Relaxed point defects in ZnO (P63mc)

Each is one defect in a periodic cell, named by the atoms that it adds and removes. Nearby atoms may have rearranged, and its site needn't be the most stable one. Unless it was free, the lattice is the bulk crystal's, which may come from another functional.

One interstitial H atom (HO16Zn16), relaxed in r2SCAN with the lattice free:
33
Lattice="0 -5.6363 -5.2918 -6.5157 -0.0018 5.2936 -13.0314 11.2727 10.5836" pbc="T T T"
O -3.29 -1.843 -0.667
O -4.908 -4.718 -0.531
Zn -1.652 -0.937 -0.001
Zn -4.908 -1.063 0.117
O -8.172 -0.954 1.981
O -4.908 -0.964 2.08
O -6.536 1.863 2.084
O -3.28 1.863 2.084
Zn -6.568 -1.912 2.639
Zn -8.197 0.908 2.635
Zn -4.908 0.918 2.709
O -8.21 0.919 4.621
O -9.757 3.71 4.625
O -6.526 3.794 4.625
O -11.424 0.932 4.92
Zn -6.622 1.916 5.162
Zn -11.424 4.57 5.174
Zn -8.165 4.699 5.291
Zn -13.15 1.915 5.418
Zn -9.698 1.915 5.418
Zn -11.424 6.567 7.106
O -11.424 4.646 7.204
O -13.09 7.523 7.195
O -9.757 7.523 7.195
O -14.675 4.682 7.273
Zn -13.047 3.777 7.932
Zn -9.801 3.777 7.932
Zn -14.65 6.545 7.927
H -11.424 6.563 9.242
O -14.638 6.555 9.912
O -13.091 9.347 9.917
Zn -16.226 7.553 10.454
Zn -16.28 9.361 13.222

One interstitial C atom (CO36Zn36, charge +2), loosely relaxed in r2SCAN:
73
Lattice="9.7045 0 0 4.8523 8.4044 0 0 0 10.4244" pbc="T T T"
Zn 6.479 1.87 0.014
O 9.758 1.375 1.718
O 13.518 7.798 1.672
O 3.161 1.889 1.943
O 4.785 4.741 1.945
O 6.221 2.008 1.987
O 8.138 4.567 1.975
O 11.337 4.626 1.958
O 6.651 7.363 1.958
O 9.801 7.463 1.978
C 8.792 0.597 2.129
Zn 1.798 0.764 2.647
Zn 4.722 0.914 2.583
Zn 3.265 3.716 2.614
Zn 9.742 3.753 2.624
Zn 6.404 3.858 2.579
Zn 8.224 6.439 2.614
Zn 5.065 6.487 2.649
Zn 11.225 6.406 2.665
Zn 7.437 1.311 3.264
O 9.722 3.666 4.544
O 1.583 0.905 4.564
O 4.827 0.929 4.561
O 3.235 3.734 4.569
O 6.453 3.76 4.559
O 8.16 6.49 4.576
O 11.374 6.546 4.564
O 4.847 6.587 4.568
O 7.919 1.028 5.063
Zn 3.199 1.872 5.205
Zn 8.099 4.625 5.234
Zn 4.828 4.706 5.204
Zn 11.33 4.653 5.22
Zn 6.539 7.427 5.199
Zn 9.717 1.839 5.289
Zn 9.735 7.485 5.252
Zn 12.956 7.474 5.297
Zn 6.198 2.027 5.458
O 6.536 7.419 7.143
O 3.249 1.856 7.157
O 8.107 4.627 7.193
O 4.867 4.655 7.156
O 11.332 4.658 7.172
O 9.733 7.461 7.206
O 9.748 1.845 7.253
O 12.961 7.444 7.262
O 6.359 1.92 7.351
Zn 8.024 0.973 7.689
Zn 1.674 0.866 7.762
Zn 3.256 3.718 7.785
Zn 9.731 3.728 7.818
Zn 4.918 6.512 7.759
Zn 8.13 6.494 7.825
Zn 11.325 6.505 7.824
Zn 4.793 0.894 7.909
Zn 6.469 3.787 7.905
O 1.707 0.858 9.731
O 8.058 0.975 9.702
O 4.955 6.51 9.726
O 3.275 3.719 9.759
O 9.767 3.701 9.812
O 8.176 6.485 9.795
O 11.392 6.513 9.823
O 4.866 0.904 9.865
O 6.5 3.747 9.862
Zn 9.768 1.795 10.077
Zn 13.036 7.487 10.068
Zn 3.251 1.868 10.392
Zn 8.146 4.63 10.408
Zn 11.386 4.639 10.389
Zn 4.863 4.673 10.392
Zn 6.555 7.42 10.401
Zn 9.765 7.442 10.41

One interstitial C atom (CO36Zn36, charge +4), loosely relaxed in r2SCAN:
73
Lattice="9.7045 0 0 4.8523 8.4044 0 0 0 10.4244" pbc="T T T"
C 0.006 0.001 1.906
O 9.711 1.298 1.94
O 3.288 1.893 1.876
O 6.423 1.89 1.874
O 4.855 4.611 1.873
O 8.072 4.654 1.933
O 11.332 4.651 1.935
O 9.703 7.475 1.937
O 5.979 7.752 1.943
O 13.435 7.756 1.943
Zn 4.853 0.942 2.565
Zn 3.251 3.724 2.565
Zn 6.453 3.718 2.567
Zn 9.699 3.928 2.642
Zn 8.255 6.426 2.64
Zn 11.141 6.421 2.646
Zn 1.967 1.136 2.89
Zn 7.732 1.118 2.891
Zn 4.853 6.127 2.896
O 4.862 0.942 4.523
O 3.247 3.74 4.523
O 6.474 3.738 4.524
O 9.712 3.722 4.529
O 8.077 6.55 4.526
O 11.348 6.55 4.527
O 1.633 0.944 4.698
O 8.09 0.941 4.696
O 4.863 6.536 4.697
Zn 8.075 4.662 5.215
Zn 11.353 4.662 5.216
Zn 9.714 7.5 5.214
Zn 3.318 1.916 5.282
Zn 6.413 1.914 5.282
Zn 9.714 1.904 5.291
Zn 4.863 4.595 5.283
Zn 6.508 7.464 5.293
Zn 12.926 7.461 5.293
O 3.256 1.88 7.204
O 6.446 1.876 7.206
O 9.702 1.886 7.237
O 4.85 4.641 7.206
O 8.087 4.668 7.159
O 11.319 4.669 7.159
O 6.487 7.46 7.24
O 9.704 7.466 7.157
O 12.921 7.457 7.238
Zn 1.642 0.95 7.75
Zn 4.847 0.915 7.816
Zn 8.058 0.945 7.752
Zn 3.218 3.74 7.818
Zn 6.48 3.738 7.815
Zn 9.703 3.773 7.798
Zn 4.851 6.503 7.751
Zn 8.123 6.513 7.797
Zn 11.285 6.514 7.801
O 1.637 0.944 9.762
O 4.86 0.924 9.777
O 8.09 0.94 9.762
O 3.235 3.744 9.779
O 6.485 3.741 9.777
O 9.713 3.759 9.804
O 4.865 6.533 9.762
O 8.116 6.526 9.804
O 11.312 6.528 9.806
Zn 9.716 1.888 10.085
Zn 6.499 7.467 10.082
Zn 12.933 7.462 10.085
Zn 3.26 1.881 10.323
Zn 6.465 1.876 10.319
Zn 4.862 4.659 10.319
Zn 8.078 4.66 10.358
Zn 11.347 4.662 10.361
Zn 9.715 7.491 10.363

One interstitial C atom (CO36Zn36), loosely relaxed in r2SCAN:
73
Lattice="9.7045 0 0 4.8523 8.4044 0 0 0 10.4244" pbc="T T T"
Zn 3.213 1.86 0.035
Zn 8.125 4.648 0.038
Zn 11.315 4.642 0.021
Zn 4.869 4.673 0.015
Zn 6.484 7.476 0.021
Zn 9.71 7.47 0.008
O 9.065 1.653 1.33
O 3.246 1.871 2.006
O 6.391 1.876 1.978
O 4.865 4.672 1.985
O 8.108 4.696 2.007
O 11.35 4.693 1.996
O 6.505 7.444 1.989
O 12.932 7.424 1.975
O 9.717 7.474 1.986
C 9.896 2.013 2.203
Zn 4.808 0.919 2.62
Zn 3.253 3.74 2.613
Zn 6.492 3.749 2.591
Zn 4.877 6.535 2.598
Zn 8.106 6.54 2.627
Zn 11.304 6.52 2.615
Zn 7.777 0.765 2.716
Zn 1.692 0.865 2.714
Zn 9.725 3.879 2.783
O 4.887 0.937 4.589
O 8.118 0.959 4.612
O 3.272 3.758 4.592
O 6.494 3.772 4.569
O 4.89 6.54 4.574
O 8.127 6.56 4.6
O 11.347 6.573 4.584
O 1.689 0.928 4.713
O 9.744 3.817 4.768
Zn 3.303 1.907 5.245
Zn 6.468 1.927 5.193
Zn 9.763 1.903 5.232
Zn 4.884 4.686 5.236
Zn 6.499 7.446 5.241
Zn 12.988 7.455 5.195
Zn 8.073 4.712 5.258
Zn 11.408 4.726 5.266
Zn 9.734 7.488 5.252
O 6.427 1.901 7.147
O 12.95 7.409 7.147
O 3.27 1.89 7.21
O 9.706 1.855 7.248
O 4.867 4.669 7.206
O 8.066 4.683 7.221
O 11.376 4.682 7.225
O 6.481 7.435 7.208
O 9.717 7.472 7.221
Zn 8.007 0.882 7.628
Zn 1.685 0.899 7.743
Zn 9.719 3.795 7.738
Zn 4.86 0.933 7.847
Zn 4.86 6.529 7.844
Zn 3.266 3.737 7.867
Zn 6.471 3.736 7.853
Zn 8.101 6.536 7.86
Zn 11.329 6.538 7.855
O 7.951 0.847 9.581
O 1.64 0.911 9.737
O 9.715 3.744 9.728
O 4.833 0.933 9.812
Zn 9.63 1.804 9.804
O 3.246 3.729 9.834
O 6.49 3.73 9.822
O 4.858 6.545 9.813
O 8.096 6.522 9.824
O 11.317 6.515 9.819
Zn 6.477 1.852 10.419
Zn 12.936 7.477 10.418

One interstitial C atom (CO36Zn36, charge +1, atomic moments summing to 0.8 μB), loosely relaxed in r2SCAN:
73
Lattice="9.7045 0 0 4.8523 8.4044 0 0 0 10.4244" pbc="T T T"
Zn 8.107 4.661 0.02
Zn 6.475 7.48 0.008
Zn 9.708 7.47 -0.001
O 9.159 1.652 1.422
O 3.25 1.88 1.975
O 6.411 1.875 1.969
O 4.877 4.677 1.971
O 8.118 4.674 2.004
O 11.355 4.676 1.974
O 12.934 7.426 1.97
O 6.49 7.483 1.992
O 9.71 7.468 1.981
C 9.966 2.034 2.248
Zn 4.815 0.92 2.608
Zn 3.272 3.747 2.607
Zn 6.483 3.744 2.597
Zn 4.874 6.53 2.601
Zn 8.093 6.538 2.616
Zn 11.304 6.515 2.602
Zn 7.703 0.716 2.758
Zn 1.813 0.844 2.769
Zn 9.743 3.979 2.802
O 4.878 0.933 4.575
O 8.114 0.951 4.618
O 3.262 3.747 4.579
O 6.492 3.759 4.567
O 4.886 6.54 4.569
O 8.113 6.551 4.587
O 11.339 6.558 4.572
O 1.668 0.928 4.714
O 9.731 3.788 4.738
Zn 6.456 1.917 5.208
Zn 4.878 4.681 5.224
Zn 12.979 7.438 5.206
Zn 9.725 7.48 5.24
Zn 3.305 1.905 5.254
Zn 9.742 1.888 5.265
Zn 8.061 4.707 5.263
Zn 11.404 4.714 5.265
Zn 6.491 7.434 5.259
O 3.263 1.885 7.209
O 6.43 1.895 7.157
O 4.864 4.67 7.192
O 8.065 4.686 7.218
O 11.362 4.681 7.216
O 6.476 7.439 7.215
O 12.946 7.416 7.155
O 9.71 7.469 7.207
O 9.698 1.861 7.267
Zn 1.68 0.9 7.75
Zn 8.003 0.88 7.665
Zn 9.711 3.803 7.746
Zn 4.857 0.928 7.841
Zn 3.261 3.741 7.845
Zn 6.465 3.737 7.846
Zn 4.855 6.525 7.841
Zn 11.323 6.54 7.846
Zn 8.097 6.54 7.862
O 7.977 0.864 9.634
O 9.707 3.753 9.746
O 1.632 0.923 9.752
O 4.837 0.929 9.806
Zn 9.639 1.829 9.778
O 3.248 3.737 9.813
O 6.488 3.729 9.817
O 4.858 6.547 9.811
O 8.087 6.531 9.829
O 11.315 6.521 9.811
Zn 3.225 1.871 10.417
Zn 6.465 1.855 10.407
Zn 4.869 4.674 10.423
Zn 11.324 4.65 10.415
Zn 12.934 7.466 10.408

One interstitial C atom (CO36Zn36, charge +3, atomic moments summing to 0.8 μB), loosely relaxed in r2SCAN:
73
Lattice="9.7045 0 0 4.8523 8.4044 0 0 0 10.4244" pbc="T T T"
O 9.696 1.484 1.82
O 13.444 7.873 1.785
O 3.179 1.902 1.941
O 6.289 1.972 1.936
O 4.77 4.735 1.939
O 6.59 7.405 1.946
O 8.108 4.59 1.966
O 11.314 4.623 1.95
O 9.762 7.463 1.969
C 8.783 0.662 2.121
Zn 4.73 0.913 2.55
Zn 6.389 3.858 2.545
Zn 3.235 3.731 2.624
Zn 9.709 3.786 2.629
Zn 8.17 6.459 2.599
Zn 1.855 0.767 2.684
Zn 11.135 6.374 2.693
Zn 5.087 6.454 2.679
Zn 7.333 1.369 3.316
O 4.893 0.932 4.533
O 6.478 3.696 4.528
O 9.727 3.662 4.544
O 1.617 0.9 4.583
O 3.252 3.722 4.573
O 8.155 6.494 4.558
O 11.374 6.531 4.571
O 4.873 6.556 4.582
O 8.002 0.973 4.969
Zn 3.244 1.862 5.207
Zn 8.101 4.627 5.209
Zn 11.344 4.633 5.226
Zn 4.858 4.669 5.205
Zn 6.547 7.423 5.222
Zn 9.734 7.48 5.239
Zn 9.768 1.852 5.312
Zn 12.972 7.413 5.307
Zn 6.235 2.003 5.502
O 3.27 1.845 7.157
O 4.879 4.64 7.155
O 8.096 4.63 7.166
O 11.337 4.65 7.173
O 6.528 7.422 7.163
O 9.734 7.457 7.189
O 9.751 1.847 7.269
O 12.965 7.431 7.267
O 6.41 1.89 7.373
Zn 8.067 0.936 7.729
Zn 1.69 0.868 7.765
Zn 3.26 3.712 7.778
Zn 9.719 3.75 7.801
Zn 4.923 6.493 7.767
Zn 8.132 6.49 7.811
Zn 11.316 6.495 7.817
Zn 4.805 0.877 7.906
Zn 6.48 3.784 7.9
O 1.696 0.876 9.752
O 8.091 0.955 9.752
O 3.262 3.723 9.752
O 9.747 3.728 9.8
O 4.938 6.518 9.752
O 8.161 6.497 9.783
O 11.373 6.517 9.819
O 4.866 0.908 9.86
O 6.49 3.753 9.856
Zn 9.777 1.835 10.017
Zn 13.014 7.461 10.051
Zn 3.257 1.881 10.387
Zn 6.482 1.873 10.366
Zn 11.376 4.644 10.384
Zn 4.848 4.668 10.381
Zn 8.129 4.65 10.402
Zn 6.553 7.427 10.379
Zn 9.75 7.443 10.403
